Relaxed point defects in Ag2HgSiSeS3 (Cm)

Each is one defect in a periodic cell, named by the atoms that it adds and removes. Nearby atoms may have rearranged, and its site needn't be the most stable one. Unless it was free, the lattice is the bulk crystal's, which may come from another functional.

Ag in place of one Se atom (Ag13Hg6S18Se5Si6, charge -3), relaxed in r2SCAN:
48
Lattice="8.0007 -3.9468 -5.8013 -8.0823 3.9468 -5.8618 8.0415 7.8936 0.0302" pbc="T T T"
S 5.97 6.231 -10.17
S 1.996 2.062 -9.992
Si 1.877 3.844 -8.909
Si 5.799 7.904 -8.78
Hg -2.276 3.583 -8.557
Hg 5.809 4.216 -8.578
S 4.258 0.113 -7.902
S 3.849 7.905 -7.804
S 0.197 3.854 -7.565
Se 7.667 -0.121 -7.482
Hg 1.294 -0.036 -7.513
Se 11.826 3.952 -7.483
S 8.261 4.063 -7.444
Se 3.532 4.052 -7.289
Se -4.465 3.882 -7.172
Ag 6.677 7.914 -6.477
Ag 4.159 -1.66 -6.104
Ag 4.312 1.728 -6.005
Ag 7.894 2.029 -5.963
Ag 0.038 5.878 -6.035
Ag 12.081 1.872 -5.867
Ag 8.214 -2.375 -5.728
Ag 0.393 2.143 -5.674
Ag -3.965 6.139 -5.728
Ag 4.061 6.438 -5.72
Ag 0.182 10.319 -5.745
Ag 4.041 9.416 -5.646
Ag 8.293 5.733 -5.496
S -1.893 2.931 -4.875
S 5.961 4.91 -4.823
S 6.002 -2.283 -4.364
S 9.97 1.553 -4.42
S -1.863 6.115 -4.273
S 1.946 6.248 -4.31
S 2.316 1.718 -4.216
S 10.312 6.242 -4.221
S 6.077 1.761 -4.146
S 2.012 9.718 -4.148
Hg 5.89 7.9 -3.826
Si 5.883 3.645 -3.169
Si -1.998 4.234 -3.247
Si 2.005 0.017 -2.953
Hg 9.683 3.752 -3.02
Si 1.946 7.966 -2.987
Hg 1.925 4.032 -2.921
S 0.157 0.01 -1.92
S 4.235 3.871 -1.813
Se 7.534 4.095 -1.632

Ag in place of one Se atom (Ag13Hg6S18Se5Si6, charge +2, atomic moments summing to 0.7 μB), loosely relaxed in r2SCAN:
48
Lattice="8.0007 -3.9468 -5.8013 -8.0823 3.9468 -5.8618 8.0415 7.8936 0.0302" pbc="T T T"
S 1.926 2.245 -10.177
S 5.928 6.171 -10.132
Hg 2.433 0.004 -9.21
Si 5.724 7.882 -8.891
Si 1.833 3.913 -8.807
Hg 5.697 3.9 -8.796
S 8.115 4.143 -7.652
S 3.958 7.892 -7.683
S 0.061 3.782 -7.62
S 4.307 0.009 -7.51
Se 7.736 0.054 -7.328
Se -4.469 3.925 -7.326
Se 11.584 3.939 -7.256
Se 3.558 3.97 -7.303
Se -0.498 7.889 -7.305
Ag 6.661 7.825 -6.576
Ag 8.074 2.34 -5.925
Ag 0.063 5.616 -5.93
Ag 8.003 -2.141 -5.814
Ag 4.063 -1.788 -5.779
Ag 4.125 1.822 -5.779
Ag -3.944 6.117 -5.822
Ag 4.099 6.243 -5.8
Ag 4.23 9.582 -5.849
Ag -0.005 10.071 -5.775
Ag 11.997 1.711 -5.728
Ag 0.087 2.326 -5.656
Ag 8.086 5.479 -5.604
S 2.04 9.599 -4.384
S 6.023 -2.224 -4.251
S 2.057 1.68 -4.297
S 9.949 1.657 -4.264
S 6.094 2.256 -4.287
S -1.954 5.643 -4.331
S 10.06 6.191 -4.269
S 1.972 6.25 -4.332
S -1.974 2.189 -4.247
S 6.002 5.705 -4.247
Si 1.893 -0.006 -2.99
Si 5.898 3.941 -2.993
Hg 9.677 3.921 -2.964
Si -1.999 3.967 -3.012
Hg 1.906 3.978 -2.991
Si 1.903 7.932 -3.019
Hg 5.764 0.06 -2.931
Hg 5.85 7.881 -2.714
S 4.172 3.938 -1.756
S 0.171 -0.01 -1.738

Ag in place of one Se atom (Ag13Hg6S18Se5Si6, charge -2, atomic moments summing to 0.7 μB), relaxed in r2SCAN:
48
Lattice="8.0007 -3.9468 -5.8013 -8.0823 3.9468 -5.8618 8.0415 7.8936 0.0302" pbc="T T T"
S 5.982 6.248 -10.138
S 1.989 2.096 -10.004
Si 1.862 3.876 -8.921
Hg 5.759 4.097 -8.76
Hg -2.32 3.723 -8.724
Si 5.773 7.906 -8.731
S 4.246 0.041 -7.83
S 3.822 7.91 -7.765
Hg 1.256 0.001 -7.595
S 0.139 3.899 -7.629
S 8.207 4.004 -7.568
Se 11.77 3.938 -7.461
Se 7.705 -0.11 -7.376
Se -0.517 8.02 -7.371
Se 3.561 4.027 -7.336
Se -4.46 3.9 -7.238
Ag 6.675 7.943 -6.423
Ag 4.188 -1.704 -6.031
Ag 4.282 1.745 -6.012
Ag 0.088 5.813 -5.991
Ag 7.98 2.088 -5.929
Ag 12.126 1.839 -5.843
Ag 0.475 2.235 -5.804
Ag 8.417 5.689 -5.753
Ag 4.104 6.351 -5.799
Ag 0.158 10.34 -5.765
Ag 8.196 -2.4 -5.737
Ag -3.981 6.106 -5.729
Ag 4.072 9.463 -5.713
S -1.816 2.598 -4.627
S 6.098 5.279 -4.553
S 10.007 1.616 -4.386
S 6.018 -2.293 -4.326
S -1.87 5.885 -4.31
S 1.994 6.208 -4.328
S 2.297 1.709 -4.232
S 6.074 1.992 -4.21
S 10.273 6.22 -4.238
S 2.018 9.698 -4.205
Hg 5.649 7.912 -3.668
Si 5.911 3.782 -3.064
Si -1.985 4.098 -3.127
Si 1.93 7.949 -3.055
Si 1.961 0.004 -2.977
Hg 9.651 3.826 -3.015
Hg 1.898 3.99 -2.943
S 0.114 0.01 -1.957
S 4.215 3.892 -1.777

Ag in place of one Hg atom (Ag13Hg5S18Se6Si6, charge -1), relaxed in r2SCAN:
48
Lattice="8.0007 -3.9468 -5.8013 -8.0823 3.9468 -5.8618 8.0415 7.8936 0.0302" pbc="T T T"
S 1.984 2.255 -10.126
S 5.983 6.194 -10.118
Ag 1.82 0 -8.892
Si 1.87 3.949 -8.881
Hg 5.823 3.955 -8.755
Si 5.91 7.896 -8.803
S 4.123 0 -7.658
S 8.187 3.929 -7.583
S 0.143 3.966 -7.619
S 4.15 7.907 -7.588
Se -4.435 3.954 -7.384
Se 3.601 3.952 -7.351
Se -0.423 7.919 -7.359
Se 7.663 7.901 -7.389
Se 7.626 -0.029 -7.308
Se 11.642 3.945 -7.318
Ag 0.055 2.128 -5.873
Ag 4.066 -1.717 -5.841
Ag 4.077 1.726 -5.848
Ag 12.117 1.773 -5.786
Ag 8.089 2.159 -5.797
Ag 0.072 5.732 -5.832
Ag 8.087 5.776 -5.85
Ag -3.965 6.136 -5.807
Ag 4.086 6.125 -5.816
Ag 4.08 9.665 -5.784
Ag 0.086 10.106 -5.783
Ag 8.118 -2.215 -5.745
S 6.008 -2.253 -4.3
S 2.021 1.708 -4.312
S 10.056 1.736 -4.276
S 6.024 2.241 -4.291
S -1.978 2.252 -4.324
S -1.979 5.65 -4.311
S 6.049 5.656 -4.292
S 2.028 6.155 -4.3
S 10.047 6.19 -4.281
S 2.028 9.583 -4.293
Si 1.909 0.002 -3.03
Si -2.121 3.946 -3.012
Si 5.929 3.949 -3.01
Si 1.911 7.891 -3.046
Hg 5.871 -0.029 -2.925
Hg 1.825 3.938 -2.924
Hg 9.892 3.951 -2.885
Hg 5.851 7.914 -2.93
S 0.178 -0.001 -1.783
S 4.202 3.938 -1.764

Hg in place of one S atom (Ag12Hg7S17Se6Si6, charge +2), relaxed in r2SCAN:
48
Lattice="8.0007 -3.9468 -5.8013 -8.0823 3.9468 -5.8618 8.0415 7.8936 0.0302" pbc="T T T"
S 2.025 2.197 -10.169
S 5.955 6.214 -10.155
Hg 1.419 0.008 -9.028
Si 1.89 3.911 -8.871
Hg 5.958 4.023 -8.774
Si 5.806 7.892 -8.844
S 8.234 3.927 -7.568
S 0.18 3.957 -7.615
S 4.09 7.864 -7.594
Hg 4.09 0.009 -7.479
Se 3.703 3.824 -7.442
Se -4.441 3.951 -7.398
Se 11.733 4.055 -7.377
Se 7.653 0.006 -7.346
Se 7.518 7.847 -7.31
Se -0.435 7.979 -7.345
Ag 12.112 1.877 -5.867
Ag 0.046 2.122 -5.941
Ag 0.21 5.825 -5.927
Ag 4.01 5.995 -5.91
Ag 4.097 9.684 -5.874
Ag 8.165 2.153 -5.775
Ag 7.962 5.661 -5.808
Ag -3.902 6.065 -5.842
Ag 8.09 -2.143 -5.744
Ag 0.071 10.124 -5.743
Ag 3.939 2.132 -5.493
Ag 11.923 5.795 -5.467
S -1.978 2.195 -4.377
S -1.884 5.687 -4.41
S 6.024 -2.217 -4.269
S 1.867 1.726 -4.263
S 10.113 1.67 -4.28
S 6.092 2.24 -4.282
S 5.944 5.636 -4.315
S 2.055 6.206 -4.284
S 2.08 9.637 -4.322
S 9.865 6.198 -4.236
Si -1.804 3.948 -3.263
Si 1.873 0.005 -2.989
Si 5.932 3.955 -3.003
Si 1.943 7.927 -3.027
Hg 5.878 0.027 -2.895
Hg 9.841 3.874 -2.879
Hg 1.961 3.989 -2.889
Hg 5.989 7.796 -2.903
S 0.176 0.03 -1.7
S 4.232 3.934 -1.71

Hg in place of one S atom (Ag12Hg7S17Se6Si6, charge -2), loosely relaxed in r2SCAN:
48
Lattice="8.0007 -3.9468 -5.8013 -8.0823 3.9468 -5.8618 8.0415 7.8936 0.0302" pbc="T T T"
Hg 1.97 2.5 -10.509
S 5.979 6.234 -10.014
Hg 1.441 -0.046 -9.672
Si 5.6 0.115 -8.819
Si 1.973 4.219 -8.762
Si 5.917 7.944 -8.697
Hg 5.846 4.014 -8.641
S 3.709 0.11 -7.893
Se -4.402 3.703 -7.486
S 8.187 3.879 -7.502
S 0.201 4.136 -7.525
S 4.161 7.847 -7.505
Se -0.234 7.838 -7.419
Se 11.65 4.104 -7.318
Se 7.709 7.992 -7.325
Se 3.658 4.098 -7.204
Se 7.083 -0.032 -7.146
Ag -3.591 5.906 -6.312
Ag 4.326 -1.393 -5.954
Ag 7.868 -2.78 -5.858
Ag 3.987 1.691 -5.897
Ag 8.179 5.801 -5.91
Ag -0.136 10.053 -5.896
Ag 8.216 1.984 -5.833
Ag 12.191 1.952 -5.847
Ag 0.222 2.258 -5.813
Ag 0.176 5.778 -5.56
Ag 4.108 9.487 -5.619
Ag 3.876 6.178 -5.506
S 10.208 6.262 -4.506
S 6.054 2.327 -4.355
S -1.987 2.416 -4.374
S 6.15 5.694 -4.376
S 1.901 9.204 -4.447
S -2.135 5.783 -4.308
S 6.033 -2.208 -4.212
S 2.085 1.845 -4.154
S 10.147 1.964 -4.235
S 2 5.778 -3.873
Si 1.959 -0.01 -3.176
Hg 5.695 7.99 -3.154
Si 6.078 4.027 -3.028
Hg 10.015 4.205 -2.983
Si 1.891 7.671 -2.998
Hg 5.974 0.171 -2.92
S 8.177 7.674 -2.069
S 4.418 4.096 -1.775
Hg 1.764 2.942 -1.572

Hg in place of one S atom (Ag12Hg7S17Se6Si6, charge -4), loosely relaxed in r2SCAN:
48
Lattice="8.0007 -3.9468 -5.8013 -8.0823 3.9468 -5.8618 8.0415 7.8936 0.0302" pbc="T T T"
S 1.868 2.372 -10.426
S 5.857 6.16 -10.149
Si 1.891 3.973 -9.077
Hg 5.788 3.962 -8.755
Si 9.885 4.004 -8.729
Si 5.833 7.773 -8.743
Hg -2.318 3.857 -8.619
Hg 1.984 0.389 -8.252
Se 7.646 0.016 -7.694
S 0.245 3.953 -7.745
Hg 4.596 -0.389 -7.65
S 8.052 3.826 -7.608
S 4.028 7.871 -7.606
Se 3.568 3.758 -7.462
Se -0.408 7.888 -7.415
Se -4.554 3.706 -7.264
Se 7.4 7.608 -7.188
Se 11.331 4.166 -7.01
Ag 0.587 1.907 -6.133
Ag 12.139 1.918 -6.081
Ag 7.913 -2.072 -6.001
Ag 0.427 5.747 -5.979
Ag 4.075 5.967 -5.955
Ag 7.945 1.998 -5.811
Ag -3.979 5.86 -5.826
Ag 3.474 1.157 -5.741
Ag 8.035 5.425 -5.694
Ag 0.074 10.048 -5.639
S -1.716 2.852 -5.444
Ag 4.193 9.313 -5.449
Ag 4.078 -1.527 -5.298
S -1.798 6.017 -4.626
S 10.084 1.778 -4.412
S 5.9 2.038 -4.288
S 5.95 5.464 -4.31
S 2.145 6.24 -4.208
S 9.892 6.222 -4.18
S 2.014 9.635 -4.183
S 6.134 -2.344 -4.132
S 1.876 1.768 -3.957
Si -1.963 4.055 -3.779
Hg 5.671 8.334 -3.261
Si 5.972 3.792 -3.091
Hg 9.853 3.913 -2.975
Si 1.754 -0.026 -2.839
Hg 2.08 4.213 -2.518
S 4.37 3.802 -1.655
S 8.071 7.761 -1.632

Hg in place of one S atom (Ag12Hg7S17Se6Si6, charge +1, atomic moments summing to 0.6 μB), relaxed in r2SCAN:
48
Lattice="8.0007 -3.9468 -5.8013 -8.0823 3.9468 -5.8618 8.0415 7.8936 0.0302" pbc="T T T"
S 1.997 2.161 -10.147
S 5.927 6.205 -10.144
Si 1.901 3.902 -8.92
Hg 5.974 3.925 -8.876
Si 5.76 7.89 -8.844
Hg 1.487 -0.003 -8.662
S 0.186 3.968 -7.665
S 8.245 3.934 -7.601
S 4.033 7.898 -7.603
Hg 4.014 0.031 -7.524
Se 3.719 3.851 -7.485
Se -4.431 3.935 -7.4
Se 11.76 4.037 -7.42
Se 7.747 -0.009 -7.336
Se -0.43 7.963 -7.336
Se 7.363 7.873 -7.226
Ag 0.111 2.186 -5.955
Ag 12.101 1.876 -5.899
Ag 0.253 5.777 -5.934
Ag 4.053 6.006 -5.94
Ag 8.139 2.163 -5.805
Ag 7.957 5.644 -5.829
Ag -3.914 6.034 -5.781
Ag 4.094 9.676 -5.812
Ag 8.076 -2.162 -5.74
Ag 0.049 10.129 -5.725
Ag 3.93 2.178 -5.522
Ag 11.888 5.766 -5.51
S -1.925 2.244 -4.404
S -1.836 5.646 -4.429
S 5.992 -2.232 -4.289
S 1.89 1.718 -4.252
S 10.106 1.68 -4.306
S 6.086 2.249 -4.291
S 5.951 5.645 -4.292
S 2.094 6.209 -4.302
S 2.05 9.669 -4.301
S 9.851 6.193 -4.238
Si -1.868 3.954 -3.137
Si 1.959 7.94 -3.06
Si 1.879 -0.002 -2.989
Si 5.944 3.956 -2.993
Hg 6.019 7.912 -3.002
Hg 5.871 0.017 -2.919
Hg 9.817 3.871 -2.893
Hg 1.997 4.013 -2.872
S 0.18 0.01 -1.706
S 4.257 3.891 -1.692

Hg in place of one S atom (Ag12Hg7S17Se6Si6, charge -1, atomic moments summing to 0.7 μB), loosely relaxed in r2SCAN:
48
Lattice="8.0007 -3.9468 -5.8013 -8.0823 3.9468 -5.8618 8.0415 7.8936 0.0302" pbc="T T T"
Hg 2.003 2.482 -10.449
S 6.01 6.226 -10.048
Hg 1.468 -0.104 -9.579
Si 5.648 0.086 -8.864
Si 1.978 4.265 -8.76
Si 5.921 7.938 -8.74
Hg 5.839 4.022 -8.648
S 3.761 0.131 -7.913
Se -4.402 3.697 -7.477
S 8.174 3.898 -7.504
S 0.206 4.131 -7.537
S 4.172 7.841 -7.541
Se -0.278 7.828 -7.417
Se 7.738 8.004 -7.372
Se 11.63 4.126 -7.309
Se 3.662 4.102 -7.21
Se 7.064 -0.077 -7.086
Ag -3.614 5.881 -6.286
Ag 4.318 -1.38 -5.948
Ag 3.989 1.697 -5.895
Ag 8.135 5.826 -5.904
Ag -0.108 10.051 -5.933
Ag 7.974 -2.796 -5.821
Ag 8.177 2.016 -5.83
Ag 12.18 1.982 -5.824
Ag 0.235 2.275 -5.813
Ag 0.179 5.773 -5.578
Ag 4.131 9.464 -5.636
Ag 3.888 6.188 -5.524
S 10.196 6.267 -4.512
S 1.912 9.235 -4.462
S -1.957 2.367 -4.37
S 6.069 -2.216 -4.255
S 6.021 2.309 -4.338
S 6.12 5.677 -4.344
S -2.096 5.767 -4.316
S 10.126 1.983 -4.248
S 2.092 1.845 -4.148
S 2.005 5.819 -3.897
Si 1.964 -0.016 -3.169
Hg 5.67 7.945 -3.117
Si 6.021 4 -3.01
Hg 9.977 4.225 -2.974
Si 1.879 7.699 -2.995
Hg 5.975 0.135 -2.917
S 8.182 7.694 -2.059
Hg 1.703 3.017 -1.66
S 4.36 4.075 -1.717

Hg in place of one S atom (Ag12Hg7S17Se6Si6, charge -3, atomic moments summing to 0.6 μB), loosely relaxed in r2SCAN:
48
Lattice="8.0007 -3.9468 -5.8013 -8.0823 3.9468 -5.8618 8.0415 7.8936 0.0302" pbc="T T T"
S 1.895 2.198 -10.254
S 5.934 6.191 -10.146
Si 1.913 3.902 -9.016
Si 5.772 7.861 -8.83
Si 9.923 4.028 -8.709
Hg -2.295 3.871 -8.563
Hg 5.842 4.061 -8.64
Hg 1.821 0.252 -8.109
Hg 4.489 -0.478 -7.889
Se 7.698 -0.001 -7.69
S 0.257 3.936 -7.703
S 4.002 7.858 -7.636
S 8.133 3.898 -7.522
Se 3.596 3.712 -7.406
Se -0.447 7.935 -7.433
Se -4.539 3.699 -7.223
Se 7.315 7.786 -7.201
Se 11.51 4.03 -7.106
Ag 12.172 1.778 -5.969
Ag 0.583 1.994 -5.955
Ag 0.321 5.806 -6
Ag 4.057 5.966 -5.97
Ag 7.968 -2.09 -5.887
Ag 3.441 1.114 -5.918
Ag 7.954 1.983 -5.817
Ag -3.976 5.874 -5.783
Ag 7.994 5.614 -5.715
Ag 3.84 -1.687 -5.561
Ag 0.167 10.147 -5.649
Ag 4.217 9.337 -5.49
S -1.695 2.947 -5.411
S -1.817 6.095 -4.53
S 10.1 1.675 -4.405
S 5.913 1.978 -4.305
S 5.905 5.413 -4.339
S 2.095 6.302 -4.253
S 5.973 -2.253 -4.235
S 9.847 6.196 -4.129
S 2.06 9.702 -4.122
S 2.047 1.742 -3.958
Si -1.84 4.122 -3.718
Hg 5.755 8.275 -3.414
Si 5.941 3.744 -3.116
Hg 9.815 3.823 -2.957
Si 1.788 -0.03 -2.82
Hg 2.101 4.261 -2.65
S 4.328 3.749 -1.686
S 8.071 7.832 -1.651

Hg in place of one Se atom (Ag12Hg7S18Se5Si6, charge +2), relaxed in r2SCAN:
48
Lattice="8.0007 -3.9468 -5.8013 -8.0823 3.9468 -5.8618 8.0415 7.8936 0.0302" pbc="T T T"
S 1.917 2.246 -10.176
S 5.906 6.144 -10.152
Hg 2.328 0.008 -9.098
Si 5.624 7.89 -9.047
Si 1.828 3.922 -8.823
Hg 5.723 3.837 -8.725
S 0.062 3.797 -7.624
S 8.111 4.11 -7.613
S 4.144 7.893 -7.576
S 4.303 0.017 -7.52
Hg 7.724 7.879 -7.366
Se 7.709 0.047 -7.334
Se -4.478 3.947 -7.327
Se 11.614 3.94 -7.305
Se 3.545 3.952 -7.309
Se -0.446 7.888 -7.331
Ag 8.129 2.298 -5.885
Ag 0.045 5.627 -5.917
Ag 8.032 -2.162 -5.846
Ag 4.058 -1.794 -5.827
Ag 11.989 1.704 -5.801
Ag 4.16 1.824 -5.78
Ag -3.956 6.125 -5.81
Ag 4.004 6.136 -5.77
Ag 4.078 9.685 -5.795
Ag -0.031 10.089 -5.836
Ag 0.151 2.344 -5.643
Ag 8.172 5.522 -5.603
S 6.018 -2.194 -4.28
S 2.091 1.679 -4.299
S 9.996 1.681 -4.251
S -1.991 2.221 -4.317
S 6.12 2.256 -4.3
S -1.968 5.643 -4.34
S 6.014 5.667 -4.309
S 1.938 6.24 -4.315
S 1.961 9.616 -4.349
S 10.11 6.167 -4.237
Si 1.891 -0.004 -2.997
Si -2.012 3.947 -3.041
Hg 1.9 3.968 -2.952
Si 5.938 3.955 -3.017
Si 1.882 7.924 -3.01
Hg 5.765 0.132 -2.885
Hg 9.799 3.916 -2.903
Hg 5.832 7.876 -2.9
S 0.144 -0.002 -1.794
S 4.205 3.913 -1.777

Hg in place of one Se atom (Ag12Hg7S18Se5Si6, charge -2), loosely relaxed in r2SCAN:
48
Lattice="8.0007 -3.9468 -5.8013 -8.0823 3.9468 -5.8618 8.0415 7.8936 0.0302" pbc="T T T"
S 5.964 6.229 -10.146
S 1.971 2.111 -10.015
Si 1.844 3.878 -8.906
Si 5.713 7.916 -8.808
Hg -2.417 3.707 -8.702
Hg 5.702 4.133 -8.707
S 3.827 7.914 -7.775
Hg 1.398 -0.061 -7.744
S 4.261 0.133 -7.736
S 0.109 3.869 -7.635
Se 11.928 3.935 -7.633
S 8.27 4.015 -7.571
Se 7.694 -0.057 -7.361
Se -0.529 7.967 -7.361
Se 3.506 4.058 -7.287
Se -4.531 3.885 -7.198
Hg 6.808 7.916 -6.509
Ag 4.154 -1.799 -6.091
Ag 0.085 5.761 -5.969
Ag 4.244 1.839 -5.929
Ag 12.116 1.916 -5.914
Ag 8.004 2.14 -5.893
Ag 8.185 -2.342 -5.763
Ag 4.088 6.348 -5.784
Ag 0.138 10.275 -5.774
Ag 0.426 2.319 -5.733
Ag 8.429 5.619 -5.713
Ag -3.972 6.074 -5.689
Ag 4.068 9.464 -5.708
S -1.896 2.756 -4.611
S 6.034 5.134 -4.555
S 10.025 1.625 -4.374
S 5.995 -2.262 -4.342
S -1.864 5.995 -4.263
S 1.997 6.184 -4.333
S 2.24 1.701 -4.217
S 6.078 1.896 -4.172
S 10.264 6.205 -4.214
S 2.025 9.685 -4.242
Hg 6.027 7.905 -3.823
Si -2.011 4.199 -3.096
Si 1.986 7.94 -3.075
Si 1.926 -0.005 -2.968
Si 5.88 3.697 -3.046
Hg 9.621 3.809 -3.016
Hg 1.9 4.006 -2.906
S 0.078 -0.003 -1.929
S 4.203 3.833 -1.734

Hg in place of one Se atom (Ag12Hg7S18Se5Si6, charge -4), loosely relaxed in r2SCAN:
48
Lattice="8.0007 -3.9468 -5.8013 -8.0823 3.9468 -5.8618 8.0415 7.8936 0.0302" pbc="T T T"
S 5.903 6.236 -10.334
S 2.001 2.26 -10.189
Si 1.836 3.941 -8.963
Si 6.026 7.886 -8.869
Si 9.748 4 -8.73
Hg 5.625 4.301 -8.665
Hg -2.283 3.53 -8.588
Hg 1.805 7.86 -8.609
S 4.193 0.131 -8.062
Hg 1.139 0.057 -8.044
S 4.12 7.91 -7.682
S 0.162 3.854 -7.613
S 7.945 4.121 -7.554
Se 7.609 -0.026 -7.432
Se 3.449 4.041 -7.296
Se -4.407 3.831 -7.13
Se 11.176 3.979 -6.999
Ag 4.263 -1.581 -6.285
Ag 4.295 1.638 -6.079
Ag 12.085 1.694 -6.001
Ag 0.078 5.867 -6.033
Hg 6.903 7.817 -6.005
Ag 0.644 2.068 -5.89
Ag 8.009 2.142 -5.915
Ag 8.141 -2.332 -5.775
Ag -3.885 6.158 -5.821
Ag 0.183 10.296 -5.749
Ag 4.073 6.424 -5.584
Ag 8.465 5.552 -5.496
Ag 4.22 9.399 -5.454
S -1.714 2.896 -4.862
S 5.999 4.927 -4.83
S 5.947 -2.265 -4.478
S 10.014 1.732 -4.325
S -1.868 6.115 -4.319
S 2.383 1.676 -4.194
S 6.063 1.757 -4.201
S 1.928 6.21 -4.228
S 10.413 6.235 -4.196
S 2.02 9.596 -4.212
Si -1.989 4.238 -3.296
Si 5.902 3.634 -3.215
Hg 5.524 7.915 -3.234
Hg 1.819 3.924 -2.971
Si 2.063 -0.02 -2.912
S 0.217 -0.001 -1.91
S 4.216 3.831 -1.908
Se 7.536 4.06 -1.642

Hg in place of one Se atom (Ag12Hg7S18Se5Si6, charge +1, atomic moments summing to 0.6 μB), relaxed in r2SCAN:
48
Lattice="8.0007 -3.9468 -5.8013 -8.0823 3.9468 -5.8618 8.0415 7.8936 0.0302" pbc="T T T"
S 1.978 2.213 -10.154
S 5.861 6.181 -10.162
Si 1.823 3.91 -8.872
Si 5.648 7.883 -8.902
Hg 5.7 3.918 -8.809
Hg 2.181 0.016 -8.696
S 0.056 3.793 -7.665
S 8.109 4.105 -7.654
S 4.02 7.904 -7.566
S 4.401 -0.002 -7.494
Se 11.609 3.916 -7.354
Hg 7.751 7.868 -7.443
Se 7.758 0 -7.337
Se -4.474 3.961 -7.333
Se 3.539 3.955 -7.342
Se -0.479 7.937 -7.303
Ag 0.034 5.63 -5.975
Ag 4.019 -1.851 -5.851
Ag 8.078 2.286 -5.932
Ag 8.057 -2.188 -5.76
Ag 11.955 1.722 -5.801
Ag 4.167 1.842 -5.811
Ag -3.928 6.136 -5.809
Ag 4.02 6.129 -5.781
Ag 4.104 9.693 -5.787
Ag -0.004 10.138 -5.755
Ag 0.206 2.355 -5.686
Ag 8.19 5.505 -5.64
S 5.968 -2.238 -4.292
S 2.112 1.684 -4.294
S 9.952 1.691 -4.269
S -1.945 2.226 -4.341
S 6.113 2.249 -4.283
S -1.937 5.65 -4.332
S 6.024 5.665 -4.324
S 1.927 6.23 -4.347
S 2.011 9.649 -4.329
S 10.092 6.174 -4.228
Si 1.876 7.938 -3.067
Si 1.891 -0.001 -2.996
Hg 5.738 0.032 -2.966
Si -1.965 3.944 -3.048
Hg 1.92 3.985 -2.975
Si 5.938 3.96 -3.018
Hg 9.773 3.901 -2.858
Hg 5.851 7.89 -2.907
S 0.147 0.009 -1.779
S 4.206 3.921 -1.783

Hg in place of one Se atom (Ag12Hg7S18Se5Si6, charge -1, atomic moments summing to 0.6 μB), relaxed in r2SCAN:
48
Lattice="8.0007 -3.9468 -5.8013 -8.0823 3.9468 -5.8618 8.0415 7.8936 0.0302" pbc="T T T"
S 2.006 2.152 -10.053
S 5.947 6.208 -10.149
Si 1.841 3.902 -8.929
Si 5.644 7.903 -8.862
Hg 5.702 3.975 -8.808
Hg 1.416 -0.055 -7.903
S 4.269 0.058 -7.715
S 0.095 3.873 -7.667
S 8.177 4.017 -7.653
S 3.819 7.899 -7.743
Se 11.734 3.925 -7.461
Se 7.732 -0.091 -7.325
Se -4.47 3.911 -7.265
Se 3.539 4.043 -7.347
Se -0.508 7.992 -7.299
Hg 6.867 7.917 -6.591
Ag 4.138 -1.755 -6.005
Ag 4.247 1.821 -5.964
Ag 8.002 2.168 -5.95
Ag 0.119 5.729 -5.978
Ag 12.07 1.808 -5.835
Ag 0.42 2.317 -5.781
Ag 8.493 5.644 -5.844
Ag 4.155 6.303 -5.801
Ag 4.12 9.505 -5.762
Ag 8.177 -2.358 -5.713
Ag -3.952 6.091 -5.732
Ag 0.129 10.293 -5.743
S 9.975 1.671 -4.361
S -1.856 2.397 -4.442
S 6.125 5.489 -4.39
S 2.026 6.174 -4.354
S 5.995 -2.249 -4.321
S 2.241 1.698 -4.258
S -1.86 5.746 -4.325
S 2.056 9.65 -4.287
S 6.08 2.146 -4.242
S 10.23 6.195 -4.223
Hg 5.806 7.908 -3.36
Si 1.926 7.927 -3.111
Si 1.939 0.004 -2.987
Si 5.908 3.87 -2.997
Hg 9.609 3.862 -3.011
Si -1.987 4.032 -3.043
Hg 1.887 3.981 -2.953
Hg 5.727 -0.078 -2.924
S 0.126 0.01 -1.895
S 4.193 3.888 -1.75

Hg in place of one Se atom (Ag12Hg7S18Se5Si6, charge -3, atomic moments summing to 0.6 μB), relaxed in r2SCAN:
48
Lattice="8.0007 -3.9468 -5.8013 -8.0823 3.9468 -5.8618 8.0415 7.8936 0.0302" pbc="T T T"
S 5.947 6.185 -10.186
S 1.955 2.143 -10.082
Si 1.86 3.892 -8.939
Si 5.727 7.867 -8.855
Hg -2.242 3.628 -8.502
Hg 5.881 4.189 -8.483
S 4.306 0.066 -7.861
S 3.822 7.954 -7.854
Hg 1.489 0.324 -7.623
S 0.2 3.895 -7.562
Se 7.682 -0.102 -7.457
Se 11.813 3.926 -7.5
Se -0.53 8.017 -7.455
S 8.276 4.101 -7.415
Se 3.533 4.027 -7.329
Se -4.482 3.848 -7.194
Hg 6.87 7.72 -6.562
Ag 4.282 -1.758 -6.117
Ag 4.253 1.719 -5.978
Ag 0.036 5.871 -5.988
Ag 12.08 1.858 -5.892
Ag 7.886 2.064 -5.942
Ag 8.163 -2.393 -5.827
Ag 3.943 6.412 -5.837
Ag 0.145 10.33 -5.777
Ag -3.937 6.038 -5.683
Ag 4 9.381 -5.65
Ag 0.394 2.173 -5.628
Ag 8.239 5.569 -5.243
S -1.897 2.866 -4.842
S 5.878 4.969 -4.693
S 9.99 1.604 -4.427
S 6.049 -2.271 -4.328
S 1.93 6.252 -4.284
S 10.352 6.304 -4.325
S 2.332 1.763 -4.176
S -1.866 6.09 -4.248
S 1.974 9.729 -4.163
S 6.065 1.779 -4.149
Hg 5.785 7.878 -3.876
Hg 9.632 3.868 -3.157
Si -1.972 4.207 -3.242
Si 5.875 3.622 -3.101
Si 2.001 0.025 -2.985
Si 1.936 7.986 -2.995
Hg 1.963 4.077 -2.829
S 0.129 -0.029 -2
S 4.243 3.798 -1.734
